Relaxed surfaces of MnCu3Pt4 (R-3m)

Miller indices refer to the conventional cell with roughly a = 5.4 Å, c = 13.0 Å. A slab's termination, or an adsorbate's site, needn't be the most stable one. Unless it was free, the lattice is the bulk crystal's, which may come from another functional.

A (0001) slab (6 Cu, 2 Mn and 8 Pt atoms, net moment 0.1 μB), relaxed in r2SCAN with the first 8 atoms held:
16
Lattice="5.4976 0 0 -2.7488 4.7611 0 0 0 20.679" pbc="T T F"
Pt 0 1.591 5.947
Pt -1.371 3.966 5.947
Pt 1.371 3.966 5.947
Pt 2.749 1.587 5.966
Mn 0 0 8.023
Cu 2.749 0 8.023
Cu -1.374 2.381 8.023
Cu 1.374 2.381 8.023
Pt 0 3.174 10.148
Pt 1.383 0.799 10.173
Pt 4.114 0.799 10.173
Pt 2.749 3.164 10.173
Cu 0 1.6 12.256
Cu -1.363 3.961 12.256
Cu 1.363 3.961 12.256
Mn 2.749 1.587 12.396

A (0001) slab with F added as an adsorbate (6 Cu, 1 F, 2 Mn and 8 Pt atoms, net moment 0.1 μB), relaxed in r2SCAN with the first 8 atoms held:
17
Lattice="5.4976 0 0 -2.7488 4.7611 0 0 0 20.679" pbc="T T F"
Pt 0 1.591 5.947
Pt -1.371 3.966 5.947
Pt 1.371 3.966 5.947
Pt 2.749 1.587 5.966
Mn 0 0 8.023
Cu 2.749 0 8.023
Cu -1.374 2.381 8.023
Cu 1.374 2.381 8.023
Pt -0.007 3.17 10.143
Pt 1.374 0.794 10.172
Pt 4.103 0.8 10.162
Pt 2.745 3.154 10.162
Cu 1.368 3.964 12.195
Cu -0.107 1.631 12.276
Cu -1.39 3.852 12.276
Mn 2.742 1.583 12.421
F 1.36 0.785 13.602

A (0001) slab with F added as an adsorbate (6 Cu, 1 F, 2 Mn and 8 Pt atoms, net moment 0.2 μB), relaxed in r2SCAN with the first 8 atoms held:
17
Lattice="5.4976 0 0 -2.7488 4.7611 0 0 0 20.679" pbc="T T F"
Pt 0 1.591 5.947
Pt -1.371 3.966 5.947
Pt 1.371 3.966 5.947
Pt 2.749 1.587 5.966
Mn 0 0 8.023
Cu 2.749 0 8.023
Cu -1.374 2.381 8.023
Cu 1.374 2.381 8.023
Pt 0 3.174 10.125
Pt 1.383 0.798 10.18
Pt 4.115 0.798 10.18
Pt 2.749 3.164 10.18
Cu 0 1.636 12.23
Cu -1.332 3.943 12.23
Cu 1.332 3.943 12.23
Mn 2.749 1.587 12.441
F 2.749 1.587 14.227
